Relaxed structures: Pd3Ni3Sn2

One point defect at a time was put into Pd3Ni3Sn2: Ni-on-Pd antisite (next to 4 Ni, 4 Pd and 4 Sn); Pd vacancy (next to 6 Ni, 2 Pd and 4 Sn). The perfect cell has 32 atoms. Its lattice was held, and the atoms relaxed.

Pd3Ni3Sn2 (Pmmm), relaxed in r2SCAN:
{"group": "Pmmm", "cell": {"a": 3.879, "b": 3.879, "c": 7.63}, "sites": [["Ni", "1b", 0.5, 0, 0], ["Ni", "1e", 0, 0.5, 0], ["Ni", "1g", 0, 0.5, 0.5], ["Pd", "1d", 0.5, 0, 0.5], ["Pd", "2q", 0, 0, 0.2393], ["Sn", "2t", 0.5, 0.5, 0.2424]]}

Pd3Ni3Sn2 (Pmmm), relaxed in PBEsol:
{"group": "Pmmm", "cell": {"a": 3.858, "b": 3.861, "c": 7.587}, "sites": [["Ni", "1a", 0, 0, 0], ["Ni", "1c", 0, 0, 0.5], ["Ni", "1f", 0.5, 0.5, 0], ["Pd", "1h", 0.5, 0.5, 0.5], ["Pd", "2r", 0, 0.5, 0.2399], ["Sn", "2s", 0.5, 0, 0.2427]]}

Pd3Ni3Sn2 (Pmmm), relaxed in r2SCAN+rVV10:
{"group": "Pmmm", "cell": {"a": 3.863, "b": 3.864, "c": 7.597}, "sites": [["Ni", "1a", 0, 0, 0], ["Ni", "1c", 0, 0, 0.5], ["Ni", "1f", 0.5, 0.5, 0], ["Pd", "1h", 0.5, 0.5, 0.5], ["Pd", "2r", 0, 0.5, 0.2395], ["Sn", "2s", 0.5, 0, 0.2424]]}

A neutral Ni-on-Pd antisite (next to 4 Ni, 4 Pd and 4 Sn) in Pd3Ni3Sn2 (Pmmm), 32-atom cell, relaxed in r2SCAN:
{"group": "Fmmm", "cell": {"a": 7.759, "b": 15.261, "c": 15.514}, "sites": [["Ni", "4a", 0, 0, 0], ["Ni", "8c", 0, 0.25, 0.25], ["Ni", "8h", 0, 0.2495, 0.5], ["Ni", "16j", 0.25, 0.25, 0.1245], ["Ni", "16n", 0.2458, 0, 0.1226], ["Pd", "4b", 0, 0, 0.5], ["Pd", "8i", 0, 0, 0.2506], ["Pd", "16m", 0, 0.128, 0.1232], ["Pd", "16m", 0, 0.1302, 0.3753], ["Sn", "16k", 0.25, 0.1289, 0.25], ["Sn", "16o", 0.2474, 0.1268, 0]]}

A neutral Ni-on-Pd antisite (next to 4 Ni, 4 Pd and 4 Sn) in Pd3Ni3Sn2 (Pmmm), 32-atom cell, relaxed in PBEsol:
{"group": "Fmmm", "cell": {"a": 7.722, "b": 15.174, "c": 15.433}, "sites": [["Ni", "4a", 0, 0, 0], ["Ni", "8c", 0, 0.25, 0.25], ["Ni", "8h", 0, 0.2496, 0.5], ["Ni", "16j", 0.25, 0.25, 0.1245], ["Ni", "16n", 0.2464, 0, 0.1229], ["Pd", "4b", 0, 0, 0.5], ["Pd", "8i", 0, 0, 0.2505], ["Pd", "16m", 0, 0.1278, 0.1232], ["Pd", "16m", 0, 0.13, 0.3753], ["Sn", "16k", 0.25, 0.1288, 0.25], ["Sn", "16o", 0.2475, 0.1268, 0]]}

A neutral Ni-on-Pd antisite (next to 4 Ni, 4 Pd and 4 Sn) in Pd3Ni3Sn2 (Pmmm), 32-atom cell, relaxed in r2SCAN+rVV10:
{"group": "Fmmm", "cell": {"a": 7.727, "b": 15.194, "c": 15.451}, "sites": [["Ni", "4a", 0, 0, 0], ["Ni", "8c", 0, 0.25, 0.25], ["Ni", "8h", 0, 0.2495, 0.5], ["Ni", "16j", 0.25, 0.25, 0.1244], ["Ni", "16n", 0.246, 0, 0.1227], ["Pd", "4b", 0, 0, 0.5], ["Pd", "8i", 0, 0, 0.2506], ["Pd", "16m", 0, 0.1279, 0.1232], ["Pd", "16m", 0, 0.1301, 0.3753], ["Sn", "16k", 0.25, 0.1289, 0.25], ["Sn", "16o", 0.2474, 0.1268, 0]]}

A neutral Pd vacancy (next to 6 Ni, 2 Pd and 4 Sn) in Pd3Ni3Sn2 (Pmmm), 32-atom cell, relaxed in r2SCAN:
{"group": "Fmm2", "cell": {"a": 7.759, "b": 15.514, "c": 15.261}, "sites": [["Ni", "8b", 0.25, 0.25, 0.0012], ["Ni", "8b", 0.25, 0.25, 0.2494], ["Ni", "8c", 0, 0.1245, 0.7486], ["Ni", "8c", 0, 0.1247, 0.2494], ["Ni", "8d", 0.2464, 0, 0.9993], ["Ni", "8d", 0.2477, 0, 0.7486], ["Pd", "4a", 0, 0, 0.1301], ["Pd", "4a", 0, 0, 0.3703], ["Pd", "4a", 0, 0, 0.8671], ["Pd", "8c", 0, 0.1217, 0.5031], ["Pd", "8c", 0, 0.1251, 0.0002], ["Pd", "8c", 0, 0.2489, 0.1303], ["Pd", "8c", 0, 0.2491, 0.3703], ["Sn", "16e", 0.2432, 0.1212, 0.6291], ["Sn", "16e", 0.2499, 0.1252, 0.8713]]}

A neutral Pd vacancy (next to 6 Ni, 2 Pd and 4 Sn) in Pd3Ni3Sn2 (Pmmm), 32-atom cell, relaxed in PBEsol:
{"group": "Fmm2", "cell": {"a": 7.722, "b": 15.433, "c": 15.174}, "sites": [["Ni", "8b", 0.25, 0.25, 0.2508], ["Ni", "8b", 0.25, 0.25, 0.4987], ["Ni", "8c", 0, 0.1244, 0.7511], ["Ni", "8c", 0, 0.1248, 0.2507], ["Ni", "8d", 0.2463, 0, 0.501], ["Ni", "8d", 0.2477, 0, 0.751], ["Pd", "4a", 0, 0, 0.1296], ["Pd", "4a", 0, 0, 0.3701], ["Pd", "4a", 0, 0, 0.6322], ["Pd", "8c", 0, 0.1219, 0.9974], ["Pd", "8c", 0, 0.1251, 0.4996], ["Pd", "8c", 0, 0.249, 0.37], ["Pd", "8c", 0, 0.2493, 0.1295], ["Sn", "16e", 0.2428, 0.121, 0.8712], ["Sn", "16e", 0.2499, 0.1252, 0.6285]]}

A neutral Pd vacancy (next to 6 Ni, 2 Pd and 4 Sn) in Pd3Ni3Sn2 (Pmmm), 32-atom cell, relaxed in r2SCAN+rVV10:
{"group": "Fmm2", "cell": {"a": 7.727, "b": 15.451, "c": 15.194}, "sites": [["Ni", "8b", 0.25, 0.25, 0.0013], ["Ni", "8b", 0.25, 0.25, 0.2494], ["Ni", "8c", 0, 0.1243, 0.7487], ["Ni", "8c", 0, 0.1248, 0.2493], ["Ni", "8d", 0.2467, 0, 0.9993], ["Ni", "8d", 0.2472, 0, 0.7486], ["Pd", "4a", 0, 0, 0.1302], ["Pd", "4a", 0, 0, 0.3701], ["Pd", "4a", 0, 0, 0.8675], ["Pd", "8c", 0, 0.1216, 0.5029], ["Pd", "8c", 0, 0.125, 0.0003], ["Pd", "8c", 0, 0.2488, 0.1302], ["Pd", "8c", 0, 0.2492, 0.3704], ["Sn", "16e", 0.2429, 0.121, 0.629], ["Sn", "16e", 0.2499, 0.1252, 0.8713]]}
